Relaxed point defects in InAgMgS3 (Cc)

Each is one defect in a periodic cell, named by the atoms that it adds and removes. Nearby atoms may have rearranged, and its site needn't be the most stable one. Unless it was free, the lattice is the bulk crystal's, which may come from another functional.

Mg in place of one S atom (Ag8In8Mg9S23, charge -4), loosely relaxed in r2SCAN:
48
Lattice="0.0008 -7.0713 -6.6581 0.0008 7.0713 -6.6581 12.2485 0 0.0412" pbc="T T T"
S 11.866 -1.439 -10.88
S 2.108 2.362 -10.776
S 4.132 -1.062 -10.725
S 5.945 2.445 -10.743
S 8.219 -1.199 -10.625
Mg 9.982 -2.891 -10.267
Ag 8.197 1.654 -9.997
Ag 1.814 -2.235 -9.806
In 6.118 -2.204 -9.799
Mg 3.924 1.209 -9.817
In 0.251 1.696 -9.179
Mg 10.406 -0.282 -9.101
S 10.14 -2.547 -7.878
S 8.988 1.086 -7.669
S 12.062 -5.937 -7.466
S 10.148 4.633 -7.474
S 4.121 -5.939 -7.382
S 3.687 1.169 -7.438
S 5.974 4.579 -7.413
S 1.995 -2.282 -7.297
S 6.011 -2.208 -7.275
S 2.079 4.894 -7.258
S 8.09 -5.844 -7.245
In 0.18 -0.457 -6.833
Mg 10.116 -4.602 -6.678
Mg 10.867 2.322 -6.723
In 12.155 5.825 -6.655
Ag 1.903 -4.708 -6.624
In 6.072 -4.642 -6.627
Ag 8.396 -1.166 -6.559
Mg 3.883 -1.062 -6.575
In 6.314 1.734 -6.584
Ag 1.382 2.256 -6.599
Ag 8.038 5.8 -6.537
Mg 4.12 5.909 -6.523
S 10.349 -4.55 -4.317
S 10.16 1.961 -4.346
S 4.137 -0.985 -4.101
S 8.133 -1.258 -4.023
S 12.196 -1.269 -4.02
S 1.995 2.343 -3.958
S 5.971 2.542 -3.841
In 0.005 1.068 -3.364
Mg 10.166 -2.396 -3.287
In 6.064 -2.247 -3.198
Mg 4.006 1.285 -3.163
Ag 2.099 -2.365 -3.146
Ag 8.008 1.158 -3.14

Mg in place of one S atom (Ag8In8Mg9S23, charge +3, atomic moments summing to 0.8 μB), relaxed in r2SCAN:
48
Lattice="0.0008 -7.0713 -6.6581 0.0008 7.0713 -6.6581 12.2485 0 0.0412" pbc="T T T"
S 3.987 -1.105 -10.913
S 12.239 -1.177 -10.803
S 6.009 2.417 -10.822
S 10.447 2.405 -10.674
S 8.079 -1.223 -10.575
S 1.972 2.233 -10.517
In 5.906 -2.401 -10.181
Mg 10.222 -2.385 -10.186
Ag 8.222 1.413 -10.076
Mg 4.052 1.166 -9.972
Ag 2.055 -2.467 -9.85
In 0.013 1.055 -9.583
Mg 8.065 -1.096 -8.132
S 2.043 4.845 -7.673
S 6.005 -2.355 -7.607
S 10.311 -2.333 -7.636
S 4.07 -5.814 -7.465
S 12.239 -5.844 -7.503
S 4.111 1.068 -7.515
S 1.979 -2.277 -7.365
S 8.174 1.244 -7.444
S 6.028 4.684 -7.399
S 10.329 4.705 -7.339
S 8.262 -5.745 -7.236
In 0.058 -0.679 -7.092
In 6.141 -4.738 -6.679
In 6.068 2.288 -6.686
Ag 8.171 5.941 -6.655
In 0.101 5.957 -6.676
Mg 4.005 5.981 -6.733
Mg 4.027 -1.194 -6.595
Ag 2.409 2.694 -6.594
Mg 10.302 -4.648 -6.502
Mg 9.97 2.502 -6.501
Ag 1.988 -4.581 -6.332
Ag 9.187 -1.579 -5.68
S 12.083 -1.043 -4.416
S 4.157 -1.115 -4.156
S 2.087 2.297 -4.161
S 6.052 2.307 -4.18
S 10.252 2.369 -4.147
Ag 1.941 -2.334 -3.649
S 8.229 -1.183 -3.595
In 0.036 1.196 -3.397
In 6.102 -2.336 -3.274
Mg 4.041 1.16 -3.266
Mg 10.33 -2.403 -3.107
Ag 8.165 1.351 -3.092

Mg in place of one S atom (Ag8In8Mg9S23, charge +1, atomic moments summing to 0.6 μB), loosely relaxed in r2SCAN:
48
Lattice="0.0008 -7.0713 -6.6581 0.0008 7.0713 -6.6581 12.2485 0 0.0412" pbc="T T T"
S 4.002 -1.099 -10.909
S 12.163 -1.073 -10.794
S 2.032 2.279 -10.779
S 6.019 2.416 -10.835
S 10.34 2.519 -10.812
S 8.07 -1.232 -10.565
In 5.903 -2.399 -10.184
Mg 10.236 -2.407 -10.227
Mg 4 1.198 -10.019
Ag 8.239 1.409 -10.041
Ag 1.954 -2.367 -9.829
In 0.034 1.281 -9.694
Mg 8.097 -1.141 -8.099
S 10.298 -2.333 -7.692
S 5.977 -2.358 -7.606
S 4.158 1.113 -7.563
S 2.058 4.816 -7.554
S 4.1 -5.858 -7.509
S 12.167 -5.897 -7.444
S 8.245 1.208 -7.425
S 6.041 4.689 -7.432
S 8.236 -5.793 -7.266
S 1.834 -2.04 -7.337
S 10.357 4.5 -7.225
In 12.213 -0.426 -6.799
In 6.134 -4.751 -6.692
Mg 3.944 -1.156 -6.652
In 6.141 2.288 -6.732
Ag 8.243 5.877 -6.668
Mg 4 5.959 -6.702
Mg 10.25 -4.597 -6.591
Ag 1.979 -4.507 -6.642
Mg 10.385 2.12 -6.589
In 0.086 5.896 -6.627
Ag 2.364 2.592 -6.5
Ag 9.364 -1.549 -5.637
S 4.171 -1.106 -4.209
S 6.024 2.312 -4.217
S 10.268 2.337 -4.174
S 12.075 -1.174 -4.125
S 2.013 2.293 -4.06
S 8.235 -1.172 -3.605
Ag 2 -2.351 -3.487
In 6.102 -2.317 -3.317
In 12.241 1.124 -3.276
Mg 3.994 1.153 -3.303
Ag 8.16 1.379 -3.129
Mg 10.272 -2.43 -2.977

Mg in place of one Ag atom (Ag7In8Mg9S24, charge +1), relaxed in r2SCAN:
48
Lattice="0.0008 -7.0713 -6.6581 0.0008 7.0713 -6.6581 12.2485 0 0.0412" pbc="T T T"
S 12.136 -1.173 -10.758
S 4.101 -1.113 -10.811
S 2.01 2.258 -10.835
S 5.991 2.394 -10.791
S 10.235 2.431 -10.797
S 8.152 -1.231 -10.686
In 6.102 -2.314 -9.992
In 12.189 1.196 -9.976
Mg 10.122 -2.379 -9.917
Ag 2.041 -2.349 -9.898
Mg 4.02 1.164 -9.944
Ag 8.14 1.2 -9.896
S 5.981 -2.383 -7.471
S 10.231 -2.441 -7.467
S 4.094 1.116 -7.5
S 12.154 1.145 -7.46
S 5.991 4.692 -7.462
S 10.243 4.66 -7.453
S 4.028 -5.909 -7.442
S 12.174 -5.894 -7.408
S 8.119 -5.846 -7.376
S 8.15 1.241 -7.36
S 2.032 4.765 -7.414
S 2.015 -2.353 -7.323
In 6.095 2.315 -6.657
Mg 2 -4.704 -6.636
In 6.107 -4.73 -6.635
Mg 10.093 -4.712 -6.579
Ag 8.134 -1.196 -6.583
In 12.176 -1.213 -6.618
Mg 4.026 -1.147 -6.593
Ag 2.036 2.353 -6.56
Mg 10.139 2.365 -6.59
In 12.239 5.812 -6.611
Mg 4.007 5.883 -6.596
Ag 8.135 5.867 -6.562
S 12.127 -1.155 -4.108
S 4.113 -1.118 -4.148
S 5.986 2.388 -4.138
S 10.238 2.412 -4.136
S 8.157 -1.238 -4.042
S 2.032 2.299 -4.012
Ag 2.026 -2.378 -3.301
In 6.114 -2.307 -3.316
Mg 4.021 1.156 -3.278
Ag 8.132 1.195 -3.262
In 12.218 1.22 -3.32
Mg 10.127 -2.363 -3.242

In in place of one S atom (Ag8In9Mg8S23, charge +1), relaxed in r2SCAN:
48
Lattice="0.0008 -7.0713 -6.6581 0.0008 7.0713 -6.6581 12.2485 0 0.0412" pbc="T T T"
S 4.041 -1.177 -10.751
S 12.06 -1.184 -10.737
S 5.959 2.316 -10.722
S 10.467 2.326 -10.731
S 8.116 -1.208 -10.641
Ag 1.889 -2.38 -9.971
In 0.524 1.271 -10.006
Mg 10.096 -2.382 -9.896
In 6.105 -2.33 -9.95
Ag 8.323 1.253 -9.906
Mg 3.999 1.051 -9.834
Ag 1.954 -4.688 -7.753
S 4.118 -6.013 -7.43
S 12.046 -6.013 -7.444
S 10.186 -2.5 -7.447
S 5.944 -2.429 -7.431
S 12.067 1.14 -7.373
S 4.031 1.202 -7.432
S 8.094 1.181 -7.369
S 10.168 4.608 -7.433
S 5.968 4.684 -7.417
S 8.148 -5.861 -7.313
S 1.985 -2.188 -7.311
S 1.978 4.699 -7.326
In 6.127 -4.786 -6.594
Ag 8.106 -1.245 -6.551
In 12.068 -1.18 -6.628
Mg 4.055 -1.076 -6.636
In 6.106 2.315 -6.624
Mg 10.075 2.324 -6.583
Mg 10.125 -4.743 -6.463
Ag 1.883 2.277 -6.451
Mg 3.961 5.834 -6.545
In 12.142 5.765 -6.541
Ag 8.123 5.853 -6.512
In 2.67 -3.86 -5.062
S 4.196 -1.109 -4.166
S 12.083 -1.239 -4.099
S 5.993 2.379 -4.11
S 10.127 2.398 -4.13
S 8.175 -1.309 -4.01
S 1.961 2.176 -3.894
In 6.155 -2.375 -3.252
In 12.038 1.135 -3.314
Mg 10.119 -2.525 -3.215
Mg 4.063 1.15 -3.241
Ag 8.093 1.116 -3.193
Ag 2.039 -1.805 -3.055

In in place of one S atom (Ag8In9Mg8S23, charge +3), loosely relaxed in r2SCAN:
48
Lattice="0.0008 -7.0713 -6.6581 0.0008 7.0713 -6.6581 12.2485 0 0.0412" pbc="T T T"
S 12.121 -1.163 -10.815
S 5.862 2.472 -10.774
S 4.199 -1.07 -10.699
S 7.91 -1.092 -10.499
Ag 8.309 1.622 -10.086
In 6.007 -2.623 -10.015
In 12.133 1.148 -9.969
Mg 10.009 -2.27 -9.94
Ag 2.064 -2.225 -9.881
Mg 5.842 0.38 -9.459
In 2.5 2.333 -9.236
S 4.174 1.099 -7.656
S 7.937 1.192 -7.567
S 4.076 -6.015 -7.461
S 12.077 -5.981 -7.467
S 5.903 -2.433 -7.501
S 10.128 -2.41 -7.505
S 11.977 1.099 -7.442
S 10.093 4.619 -7.437
S 5.973 4.758 -7.427
S 8.09 -5.873 -7.295
S 1.926 -2.261 -7.345
S 2.018 4.658 -7.349
Ag 1.993 -4.704 -7.223
Mg 10.089 -4.698 -6.69
In 12.105 5.788 -6.683
In 6.046 -4.775 -6.612
In 12.089 -1.29 -6.59
Mg 3.939 -1.215 -6.629
Ag 8.026 -1.219 -6.618
Mg 9.938 2.308 -6.632
In 6.053 2.435 -6.628
Mg 4.009 5.906 -6.474
Ag 1.61 2.323 -6.387
Ag 8.106 5.895 -6.369
S 10.422 -4.494 -4.253
S 4.116 -1.141 -4.198
S 6.031 2.164 -4.165
S 10.158 2.513 -4.194
S 8.146 -1.194 -4.102
S 12.094 -1.102 -4.083
S 2.003 2.347 -3.955
In 6.147 -2.254 -3.284
Mg 3.965 1.106 -3.255
In 12.12 1.295 -3.332
Mg 10.087 -2.28 -3.216
Ag 2.037 -1.901 -3.128
Ag 8.28 1.152 -3.133

In in place of one S atom (Ag8In9Mg8S23, charge -1), loosely relaxed in r2SCAN:
48
Lattice="0.0008 -7.0713 -6.6581 0.0008 7.0713 -6.6581 12.2485 0 0.0412" pbc="T T T"
S 2.102 2.215 -10.964
S 12.081 -1.16 -10.909
S 10.249 2.368 -10.923
S 4.075 -1.178 -10.828
S 5.998 2.345 -10.773
S 8.121 -1.237 -10.623
In 6.073 -2.353 -9.984
Mg 3.973 1.131 -10.006
Ag 1.853 -2.311 -9.924
In 0.066 1.255 -9.905
Ag 8.236 1.254 -9.882
Mg 10.176 -2.289 -9.821
S 4.211 -6.054 -7.554
S 12.047 -5.994 -7.592
S 6.045 -2.39 -7.466
S 4.022 1.053 -7.526
S 5.91 4.613 -7.484
S 1.984 4.819 -7.52
S 9.999 4.813 -7.528
S 2.143 -2.575 -7.436
S 10.348 -2.399 -7.425
S 8.112 -5.845 -7.324
S 8.17 1.272 -7.32
In 12.128 1.522 -7.112
Ag 1.974 -5.031 -6.808
Mg 10.153 -4.693 -6.675
Mg 3.979 -1.28 -6.675
In 0.228 -1.18 -6.704
In 6.037 2.232 -6.701
In 12.108 5.81 -6.726
In 6.087 -4.752 -6.631
Ag 8.254 -1.225 -6.611
Mg 3.961 5.878 -6.607
Ag 7.929 5.897 -6.476
Ag 2.394 2.684 -6.371
Mg 9.798 2.759 -6.281
S 4.092 -1.137 -4.228
S 5.901 2.364 -4.184
S 8.096 -1.279 -4.066
S 12.091 -1.322 -4.023
S 1.924 2.226 -3.996
S 10.008 2.462 -3.891
In 12.04 1.082 -3.476
Ag 2.044 -2.512 -3.433
Mg 10.071 -2.49 -3.322
In 6.052 -2.341 -3.348
Mg 3.945 1.109 -3.308
Ag 7.934 1.087 -3.178

In in place of one S atom (Ag8In9Mg8S23, charge -3), loosely relaxed in r2SCAN:
48
Lattice="0.0008 -7.0713 -6.6581 0.0008 7.0713 -6.6581 12.2485 0 0.0412" pbc="T T T"
S 1.973 2.255 -11.033
S 10.188 2.441 -10.958
S 12.094 -1.127 -10.921
S 4.145 -1.079 -10.771
S 8.126 -1.202 -10.651
S 5.887 2.369 -10.722
In 6.108 -2.343 -9.901
Mg 10.162 -2.294 -9.904
Ag 1.92 -2.161 -9.862
Mg 3.763 1.2 -9.879
Ag 8.117 1.317 -9.88
In 12.187 1.314 -9.859
S 4.294 -6.043 -7.491
S 10.273 -2.519 -7.506
S 3.099 1.093 -7.541
S 8.745 1.188 -7.451
S 10.13 4.812 -7.5
S 2.139 5.062 -7.542
S 2.128 -2.584 -7.369
S 5.995 -2.263 -7.372
S 5.96 4.41 -7.449
S 8.074 -5.879 -7.283
In 0.402 1.451 -7.173
Ag 2.01 -5.069 -6.87
In 0.094 -1.257 -6.794
In 6.183 1.524 -6.817
Mg 10.139 -4.768 -6.701
Mg 3.854 -1.066 -6.678
In 12.218 5.89 -6.745
In 6.099 -4.652 -6.582
Ag 8.295 -1.154 -6.577
Mg 4.21 5.865 -6.557
Ag 7.897 5.775 -6.532
Mg 10.238 2.665 -6.403
Ag 2.321 3.154 -6.035
S 4.12 -1.089 -4.203
S 12.103 -1.309 -4.07
S 5.985 2.451 -4.136
S 8.09 -1.26 -4.021
S 10.104 2.454 -3.996
S 2.07 2.305 -3.747
In 12.172 1.127 -3.615
Ag 2.067 -2.508 -3.431
Mg 10.082 -2.431 -3.295
Mg 4.13 1.157 -3.258
In 6.043 -2.324 -3.227
Ag 7.979 1.168 -3.177
S 12.037 1.105 -1.013

In in place of one S atom (Ag8In9Mg8S23, charge +2, atomic moments summing to 0.6 μB), loosely relaxed in r2SCAN:
48
Lattice="0.0008 -7.0713 -6.6581 0.0008 7.0713 -6.6581 12.2485 0 0.0412" pbc="T T T"
S 10.451 2.517 -10.863
S 12.05 -1.194 -10.796
S 4.164 -1.067 -10.665
S 5.851 2.451 -10.748
S 7.87 -1.106 -10.479
In 0.168 1.191 -10.058
In 5.972 -2.634 -10.009
Ag 8.341 1.66 -9.971
Ag 1.979 -2.272 -9.886
Mg 9.99 -2.273 -9.927
In 2.905 2.449 -9.784
Mg 5.868 0.336 -9.407
S 4.142 1.075 -7.679
S 12.019 -5.981 -7.488
S 5.891 -2.44 -7.484
S 10.129 -2.412 -7.492
S 11.995 1.128 -7.458
S 7.931 1.198 -7.507
S 4.044 -6 -7.419
S 10.072 4.633 -7.438
S 5.933 4.74 -7.385
S 8.086 -5.864 -7.274
S 1.919 -2.275 -7.326
S 1.972 4.738 -7.333
Ag 1.918 -4.725 -7.175
In 6.037 -4.783 -6.604
Mg 10.086 -4.681 -6.616
Mg 3.924 -1.192 -6.63
Ag 8.026 -1.232 -6.602
In 12.088 -1.218 -6.626
Mg 9.984 2.316 -6.645
In 5.982 2.386 -6.616
In 12.089 5.789 -6.63
Ag 1.759 2.327 -6.527
Mg 3.939 5.902 -6.448
Ag 8.088 5.889 -6.359
S 4.145 -1.099 -4.195
S 10.111 2.5 -4.189
S 8.151 -1.241 -4.073
S 12.091 -1.101 -4.105
S 5.991 2.151 -4.137
S 1.984 2.325 -4.022
In 12.101 1.296 -3.357
Mg 10.125 -2.339 -3.226
In 6.129 -2.246 -3.238
Mg 3.908 1.12 -3.219
Ag 2.035 -1.859 -3.118
Ag 8.255 1.115 -3.124

In in place of one S atom (Ag8In9Mg8S23, charge -2, atomic moments summing to 0.5 μB), loosely relaxed in r2SCAN:
48
Lattice="0.0008 -7.0713 -6.6581 0.0008 7.0713 -6.6581 12.2485 0 0.0412" pbc="T T T"
S 2.026 2.292 -11.1
S 10.137 2.48 -10.942
S 4.13 -1.094 -10.791
S 12.085 -1.063 -10.843
S 5.907 2.361 -10.762
S 8.129 -1.241 -10.694
In 12.196 1.441 -10.005
In 6.103 -2.355 -9.932
Mg 10.16 -2.298 -9.903
Ag 1.939 -2.165 -9.884
Mg 3.796 1.202 -9.919
Ag 8.083 1.242 -9.908
S 4.302 -6.081 -7.537
S 12.063 -5.922 -7.492
S 10.284 -2.474 -7.492
S 8.764 1.121 -7.491
S 3.206 1.161 -7.544
S 5.957 4.389 -7.477
S 2.087 5.03 -7.508
S 2.035 -2.459 -7.366
S 5.971 -2.292 -7.405
In 0.615 1.342 -7.375
S 10.17 4.741 -7.438
S 8.092 -5.883 -7.332
Ag 2.136 -4.934 -6.964
In 6.213 1.519 -6.849
Mg 10.088 -4.72 -6.679
Mg 3.869 -1.049 -6.697
In 12.193 5.898 -6.656
In 6.1 -4.68 -6.619
In 0.006 -1.233 -6.586
Ag 8.236 -1.19 -6.562
Mg 4.211 5.833 -6.577
Ag 7.893 5.772 -6.585
Mg 10.285 2.54 -6.452
Ag 2.082 3.228 -5.915
S 4.103 -1.105 -4.223
S 5.976 2.444 -4.187
S 12.088 -1.311 -3.955
S 8.078 -1.238 -4.013
S 10.199 2.433 -4.038
S 2.012 2.255 -3.723
Ag 2.112 -2.532 -3.376
In 6.034 -2.333 -3.252
Mg 4.139 1.142 -3.303
In 12.142 1.085 -3.342
Mg 10.025 -2.416 -3.232
Ag 7.991 1.218 -3.229

In in place of one Ag atom (Ag7In9Mg8S24, charge +2), relaxed in r2SCAN:
48
Lattice="0.0008 -7.0713 -6.6581 0.0008 7.0713 -6.6581 12.2485 0 0.0412" pbc="T T T"
S 4.105 -1.11 -10.807
S 1.999 2.274 -10.779
S 5.997 2.402 -10.787
S 10.221 2.446 -10.8
S 8.154 -1.218 -10.686
S 12.142 -1.178 -10.741
In 6.116 -2.318 -10.007
In 12.119 1.174 -9.961
Mg 10.108 -2.386 -9.929
Ag 2.054 -2.339 -9.943
Mg 4.067 1.148 -9.928
Ag 8.135 1.201 -9.892
S 10.214 -2.452 -7.481
S 5.986 -2.381 -7.487
S 4.086 1.115 -7.494
S 12.172 1.137 -7.456
S 5.998 4.691 -7.463
S 10.237 4.672 -7.45
S 4.045 -5.915 -7.443
S 8.112 -5.867 -7.396
S 12.164 -5.914 -7.416
S 8.152 1.241 -7.367
S 2.037 4.753 -7.413
S 2.007 -2.34 -7.341
In 6.102 2.312 -6.662
In 1.995 -4.714 -6.611
In 6.162 -4.691 -6.611
Mg 10.054 -4.704 -6.571
Ag 8.128 -1.186 -6.594
In 12.11 -1.207 -6.599
Mg 4.073 -1.138 -6.579
Ag 2.047 2.354 -6.55
Mg 10.133 2.369 -6.597
Mg 4.013 5.837 -6.578
In 12.243 5.757 -6.584
Ag 8.129 5.861 -6.549
S 8.158 -1.236 -4.061
S 12.132 -1.154 -4.1
S 4.117 -1.127 -4.144
S 5.991 2.389 -4.145
S 10.226 2.406 -4.142
S 2.042 2.314 -4.007
In 12.222 1.235 -3.378
Ag 2.031 -2.322 -3.278
In 6.13 -2.302 -3.311
Mg 4.028 1.157 -3.325
Ag 8.123 1.183 -3.281
Mg 10.116 -2.35 -3.235

In in place of one Mg atom (Ag8In9Mg7S24, charge -1), loosely relaxed in r2SCAN:
48
Lattice="0.0008 -7.0713 -6.6581 0.0008 7.0713 -6.6581 12.2485 0 0.0412" pbc="T T T"
S 4.16 -1.113 -10.855
S 12.245 -1.097 -10.781
S 6.018 2.385 -10.845
S 8.172 -1.213 -10.661
S 2.107 2.313 -10.699
S 10.366 2.401 -10.549
In 6.126 -2.34 -10.017
Mg 10.237 -2.289 -9.996
Mg 4.069 1.156 -9.953
Ag 2.085 -2.315 -9.858
In 0.104 1.231 -9.867
Ag 8.172 1.262 -9.905
S 10.383 -2.193 -7.602
S 5.992 -2.458 -7.504
S 4.103 1.056 -7.503
S 5.959 4.586 -7.497
S 3.838 -5.928 -7.438
S 11.849 -5.858 -7.425
S 0.024 1.231 -7.359
S 10.286 4.675 -7.397
S 2.032 4.818 -7.399
S 2.076 -2.318 -7.323
S 8.167 1.204 -7.339
In 5.963 -4.868 -6.724
Ag 8.158 -1.306 -6.665
In 6.088 2.249 -6.677
Mg 4.032 5.92 -6.651
In 0.016 5.975 -6.677
Ag 1.694 -4.746 -6.561
In 0.065 -1.152 -6.631
Mg 4.062 -1.202 -6.593
Mg 10.182 2.361 -6.629
Ag 2.153 2.446 -6.506
Ag 8.144 5.744 -6.495
In 9.27 -4.497 -6.449
S 4.215 -1.096 -4.154
S 5.983 2.379 -4.174
S 10.3 2.483 -4.181
S 8.27 -1.331 -4.124
S 12.179 -1.116 -4.07
S 2.061 2.306 -3.984
Ag 8.269 1.188 -3.485
Ag 2.109 -2.32 -3.29
In 6.206 -2.311 -3.333
Mg 10.233 -2.376 -3.174
Mg 4.034 1.155 -3.21
In 12.234 1.254 -3.225
S 7.511 0.701 -1.153

In in place of one Mg atom (Ag16In17Mg15S48, charge +1), relaxed in r2SCAN:
96
Lattice="0 -14.1427 0 -12.2485 -7.0713 -0.0412 0.0017 -7.0713 -13.3162" pbc="T T T"
Ag -10.228 -25.953 -13.296
Mg -8.235 -22.381 -13.288
Ag -4.149 -22.374 -13.256
Ag -10.19 -18.867 -13.282
Mg -2.123 -18.849 -13.265
Ag -4.116 -15.396 -13.258
In -0.021 -15.423 -13.3
In -12.223 -15.331 -13.331
Mg -8.237 -15.327 -13.29
In -6.203 -11.8 -13.323
In -2.113 -11.782 -13.289
S -8.14 -15.262 -10.851
S -8.145 -22.335 -10.847
S -6.256 -18.832 -10.826
S -2.016 -18.802 -10.824
S -0.147 -15.31 -10.797
S -10.222 -11.858 -10.754
S -6.25 -11.76 -10.826
S -2.029 -11.739 -10.805
S -0.133 -8.225 -10.794
S -10.222 -18.917 -10.748
S -4.101 -15.395 -10.726
S -4.109 -8.318 -10.728
Ag -10.232 -23.569 -9.96
Mg -8.235 -20.055 -9.964
In -12.229 -20.033 -10.014
Ag -10.226 -16.482 -9.955
In -6.158 -16.466 -10.011
Mg -8.244 -12.987 -9.962
In -6.162 -9.384 -10.002
In -0.026 -5.843 -9.981
Ag -4.111 -20.022 -9.938
Mg -2.132 -16.533 -9.926
Ag -4.143 -12.982 -9.914
Mg -2.128 -9.409 -9.93
S -8.144 -20.106 -7.522
S -2.019 -16.568 -7.486
S -6.256 -16.535 -7.499
S -8.142 -13.035 -7.522
S -0.138 -12.998 -7.478
S -6.257 -9.462 -7.494
S -2.018 -9.505 -7.501
S -0.134 -5.928 -7.467
S -10.224 -23.515 -7.419
S -4.101 -19.984 -7.395
S -10.22 -16.449 -7.416
S -4.098 -12.908 -7.389
In -6.154 -18.908 -6.697
In -0.026 -15.376 -6.665
In -6.157 -11.834 -6.69
In -0.024 -8.306 -6.677
Mg -8.242 -22.383 -6.637
Ag -10.232 -18.882 -6.631
Mg -2.124 -18.85 -6.618
Mg -8.24 -15.314 -6.639
Ag -4.114 -15.345 -6.607
Ag -10.23 -11.806 -6.635
Mg -2.122 -11.777 -6.604
Ag -4.11 -8.274 -6.611
S -6.257 -18.833 -4.174
S -8.143 -15.262 -4.192
S -6.256 -11.763 -4.175
S -2.017 -11.727 -4.164
S -8.141 -8.19 -4.192
S -0.133 -8.228 -4.154
S -2.024 -4.655 -4.16
S -10.22 -18.924 -4.087
S -4.103 -15.383 -4.061
S -0.132 -15.296 -4.147
S -10.212 -11.846 -4.085
S -4.1 -8.326 -4.063
In -6.159 -16.465 -3.374
In -6.159 -9.397 -3.365
In -0.02 -5.856 -3.401
Mg -8.239 -20.055 -3.318
Ag -10.231 -16.49 -3.318
Mg -2.118 -16.51 -3.327
Mg -8.23 -12.986 -3.31
Ag -4.114 -12.946 -3.292
In -0.025 -12.924 -3.346
Mg -2.115 -9.45 -3.291
Ag -10.231 -9.41 -3.319
Ag -4.12 -5.893 -3.338
S -8.134 -13.038 -0.865
S -8.133 -5.977 -0.867
S -6.251 -16.53 -0.845
S -10.215 -16.441 -0.77
S -0.141 -12.994 -0.821
S -6.261 -9.467 -0.847
S -2.016 -9.497 -0.842
S -10.226 -9.378 -0.771
S -4.129 -5.866 -0.759
S -0.094 -5.939 -0.826
S -2.027 -2.383 -0.838
S -4.102 -12.894 -0.748
In -6.155 -11.832 -0.021

Mg in place of one In atom (Ag16In15Mg17S48, charge -1), relaxed in r2SCAN:
96
Lattice="0 -14.1427 0 -12.2485 -7.0713 -0.0412 0.0017 -7.0713 -13.3162" pbc="T T T"
Mg -8.262 -22.394 -13.289
Ag -4.109 -22.414 -13.264
Ag -10.248 -18.872 -13.292
Mg -8.266 -15.312 -13.289
Ag -4.115 -15.349 -13.262
Mg -2.125 -11.774 -13.279
In -0.042 -8.293 -13.265
Ag -10.268 -25.967 -13.22
Mg -2.123 -18.848 -13.224
S -8.152 -22.335 -10.846
S -6.257 -18.841 -10.824
S -1.978 -18.802 -10.833
S -8.139 -15.263 -10.847
S -0.136 -15.298 -10.813
S -6.251 -11.77 -10.827
S -2.024 -11.727 -10.834
S -0.155 -8.192 -10.801
S -10.225 -18.916 -10.743
S -4.096 -15.387 -10.716
S -10.251 -11.906 -10.721
S -4.108 -8.317 -10.719
Ag -10.246 -23.649 -9.993
Mg -8.247 -20.056 -9.971
Ag -4.046 -19.998 -9.968
Mg -2.116 -16.572 -9.971
Ag -10.279 -16.454 -9.979
In -6.153 -16.464 -10.028
Mg -8.28 -12.962 -9.984
In -0.033 -12.929 -10.013
In -6.16 -9.395 -10.028
Mg -2.09 -9.427 -9.97
Mg -0.042 -5.856 -9.998
Ag -4.107 -12.953 -9.942
S -8.143 -20.107 -7.522
S -2.03 -16.573 -7.507
S -6.268 -16.538 -7.505
S -8.142 -13.037 -7.523
S -0.14 -13.001 -7.492
S -6.263 -9.464 -7.503
S -2.014 -9.503 -7.516
S -0.155 -5.929 -7.51
S -10.227 -23.512 -7.426
S -4.106 -19.978 -7.405
S -10.238 -16.445 -7.419
S -4.102 -12.907 -7.39
In -6.152 -18.907 -6.693
In -0.038 -15.377 -6.688
Ag -10.277 -11.828 -6.669
In -6.162 -11.836 -6.695
In -0.039 -8.249 -6.698
Mg -8.249 -22.389 -6.643
Ag -10.243 -18.876 -6.642
Mg -2.091 -18.871 -6.641
Mg -8.257 -15.317 -6.649
Ag -4.115 -15.349 -6.616
Mg -2.114 -11.77 -6.628
Ag -4.102 -8.273 -6.626
S -6.272 -18.835 -4.171
S -8.147 -15.264 -4.197
S -0.146 -15.3 -4.169
S -6.272 -11.761 -4.171
S -2.02 -11.726 -4.182
S -8.145 -8.191 -4.195
S -0.143 -8.229 -4.16
S -2.023 -4.654 -4.18
S -10.238 -18.935 -4.094
S -4.109 -15.395 -4.065
S -10.232 -11.859 -4.101
S -4.108 -8.323 -4.071
In -6.163 -16.467 -3.354
In -6.161 -9.393 -3.353
In -0.039 -5.865 -3.351
Mg -8.256 -20.056 -3.306
Ag -10.247 -16.492 -3.311
Mg -2.119 -16.522 -3.287
Mg -8.256 -12.985 -3.307
Ag -4.114 -12.951 -3.291
In -0.043 -12.938 -3.326
Ag -10.246 -9.422 -3.312
Mg -2.117 -9.448 -3.292
Ag -4.113 -5.88 -3.289
S -8.148 -13.039 -0.861
S -8.154 -5.964 -0.867
S -10.238 -16.456 -0.767
S -6.271 -16.536 -0.837
S -0.155 -13.003 -0.829
S -6.276 -9.467 -0.838
S -2.027 -9.504 -0.849
S -10.246 -9.363 -0.768
S -0.149 -5.934 -0.828
S -2.019 -2.429 -0.848
S -4.105 -12.903 -0.748
S -4.113 -5.837 -0.74
In -6.156 -11.841 -0.023
In -0.04 -8.308 -0.009
In -6.171 -4.77 -0.024
